Relaxed structures: P41212 TeO2(101) on P42/mnm FeF2(001)

1 cell of TeO2(101) on 2 of FeF2(001), with [010] along [100]; the film is strained by +2.9% and −3.3% in the plane and +0.9% along its normal. The learned potential PET-MAD placed the film on the substrate, for up to three pairs of terminations. DFT then relaxed up to 6 Å on each side of the interface, with the rest of the substrate held and the rest of the film rigid, and the same atoms of each slab alone.

The interface (56 F, 28 Fe, 40 O and 20 Te atoms), relaxed in r2SCAN+rVV10:
144
Lattice="4.6183 0 0 0 9.2365 0 0 0 56" pbc="T T F"
F 3.611 1.003 6.966
F 1.008 3.615 6.966
F 3.611 5.621 6.966
F 1.008 8.233 6.966
Fe 2.311 2.31 7.183
Fe 2.311 6.928 7.183
Fe 0 0.001 8.46
Fe 0 4.619 8.46
F 1.37 1.374 8.659
F 3.249 3.243 8.659
F 1.37 5.992 8.659
F 3.249 7.861 8.659
F 3.713 0.908 10.147
F 0.909 3.716 10.146
F 3.713 5.527 10.147
F 0.909 8.334 10.146
Fe 2.308 2.31 10.222
Fe 2.308 6.928 10.222
Fe 0 0 11.744
F 1.391 1.391 11.744
F 3.227 3.227 11.744
Fe 0 4.618 11.744
F 1.391 6.01 11.744
F 3.227 7.845 11.744
F 3.7 0.918 13.409
Fe 2.309 2.309 13.409
F 0.918 3.7 13.409
F 3.7 5.536 13.409
Fe 2.309 6.927 13.409
F 0.918 8.319 13.409
Fe 0 0 15.075
F 1.391 1.391 15.075
F 3.227 3.227 15.075
Fe 0 4.618 15.075
F 1.391 6.01 15.075
F 3.227 7.845 15.075
F 3.7 0.918 16.74
Fe 2.309 2.309 16.74
F 0.918 3.7 16.74
F 3.7 5.536 16.74
Fe 2.309 6.927 16.74
F 0.918 8.319 16.74
Fe 0 0 18.405
F 1.391 1.391 18.405
F 3.227 3.227 18.405
Fe 0 4.618 18.405
F 1.391 6.01 18.405
F 3.227 7.845 18.405
F 3.7 0.918 20.07
Fe 2.309 2.309 20.07
F 0.918 3.7 20.07
F 3.7 5.536 20.07
Fe 2.309 6.927 20.07
F 0.918 8.319 20.07
Fe 0 0 21.736
F 1.391 1.391 21.736
F 3.227 3.227 21.736
Fe 0 4.618 21.736
F 1.391 6.01 21.736
F 3.227 7.845 21.736
F 3.7 0.918 23.401
Fe 2.309 2.309 23.401
F 0.918 3.7 23.401
F 3.7 5.536 23.401
Fe 2.309 6.927 23.401
F 0.918 8.319 23.401
Fe 4.609 0.04 25.006
Fe 0.011 4.572 25.045
F 1.38 5.981 25.02
F 3.269 7.822 25.028
F 1.375 1.449 25.077
F 3.248 3.18 25.08
F 1 8.333 26.499
F 3.63 5.44 26.633
F 3.722 0.924 26.701
Fe 2.316 6.887 26.667
Fe 2.314 2.306 26.795
F 0.96 3.744 26.776
F 1.148 6.325 28.217
Fe 0.051 9.002 28.166
F 1.488 1.074 28.308
Fe 4.611 4.824 28.337
F 3.252 7.738 28.263
F 3.312 3.308 28.411
O 3.88 0.472 29.997
Te 0.036 2.191 30.234
O 0.598 4.59 30.22
O 4.263 7.194 30.789
Te 2.644 8.142 30.947
O 3.282 2.931 31.301
O 1.028 1.468 31.776
Te 0.282 5.496 31.812
O 1.907 6.498 31.94
O 2.998 8.92 32.645
O 1.492 4.109 32.864
Te 2.231 2.396 32.97
Te 4.499 8.531 34.127
O 0.615 2.016 34.3
O 3.918 6.748 34.266
O 3.528 4.08 34.792
Te 2.373 5.532 35.139
O 3.344 0.233 35.278
O 1.033 8.001 35.835
Te 0.068 2.703 35.966
O 1.176 4.212 36.289
O 1.626 1.577 36.806
O 2.934 6.18 36.837
Te 2.172 8.988 36.98
Te 4.481 5.867 38.211
O 3.937 4.041 38.379
O 0.623 8.693 38.353
O 3.487 1.413 38.906
Te 2.378 2.923 39.228
O 3.344 6.855 39.358
O 1.033 5.386 39.915
Te 0.068 0.088 40.046
O 1.176 1.597 40.369
O 2.934 3.565 40.918
O 1.626 8.198 40.886
Te 2.172 6.373 41.06
Te 4.481 3.252 42.291
O 0.623 6.079 42.433
O 3.937 1.426 42.46
O 3.487 8.035 42.986
Te 2.378 0.308 43.309
O 3.344 4.24 43.438
O 1.033 2.771 43.995
Te 0.068 6.71 44.126
O 1.213 8.187 44.474
O 2.952 1 44.979
O 1.623 5.51 44.982
Te 2.184 3.721 45.155
Te 4.505 0.495 46.335
O 3.751 8.027 46.298
O 0.68 3.32 46.612
O 4.161 5.675 47.371
O 3.272 1.348 47.591
Te 2.574 6.712 47.56
O 0.921 9.056 48.016
Te 0.341 3.986 48.369
O 1.889 5.028 48.671
O 3.01 7.782 49.035
Te 2.244 0.644 49.096
O 1.326 2.345 49.193

The strained slab of P41212 TeO2(101) alone (40 O and 20 Te atoms), relaxed in r2SCAN+rVV10:
60
Lattice="4.6183 0 0 0 9.2365 0 0 0 33.6" pbc="T T F"
O 3.638 0.622 7.257
Te 4.519 2.331 7.36
O 0.662 4.46 7.407
O 4.125 7.166 7.761
Te 2.614 8.244 8.08
O 3.187 3.132 8.416
O 0.942 1.649 8.849
Te 0.214 5.514 8.878
O 1.758 6.592 9.101
O 2.973 8.903 9.821
Te 2.159 2.499 10.111
O 1.427 4.205 10.134
Te 4.468 8.501 11.294
O 3.894 6.719 11.441
O 0.614 2.007 11.459
O 3.481 4.044 11.965
Te 2.341 5.522 12.298
O 3.318 0.213 12.444
O 1.008 7.981 13.001
Te 0.043 2.683 13.132
O 1.151 4.192 13.455
O 1.601 1.556 13.973
O 2.909 6.16 14.004
Te 2.147 8.967 14.146
Te 4.456 5.847 15.377
O 3.912 4.021 15.546
O 0.598 8.673 15.519
O 3.462 1.393 16.072
Te 2.353 2.903 16.395
O 3.318 6.835 16.524
O 1.008 5.366 17.081
Te 0.043 0.068 17.212
O 1.151 1.577 17.535
O 2.909 3.545 18.084
O 1.601 8.178 18.053
Te 2.147 6.353 18.226
Te 4.456 3.232 19.458
O 3.912 1.406 19.626
O 0.598 6.059 19.599
O 3.462 8.015 20.152
Te 2.353 0.288 20.475
O 3.318 4.22 20.604
O 1.008 2.751 21.161
Te 0.043 6.69 21.292
O 1.188 8.167 21.64
O 2.927 0.98 22.146
O 1.598 5.49 22.148
Te 2.159 3.701 22.321
Te 4.48 0.475 23.501
O 3.725 8.007 23.465
O 0.655 3.3 23.779
O 4.136 5.655 24.537
Te 2.549 6.692 24.727
O 3.247 1.328 24.757
O 0.896 9.036 25.183
Te 0.316 3.966 25.536
O 1.864 5.008 25.837
O 2.985 7.762 26.201
Te 2.219 0.624 26.262
O 1.301 2.325 26.359
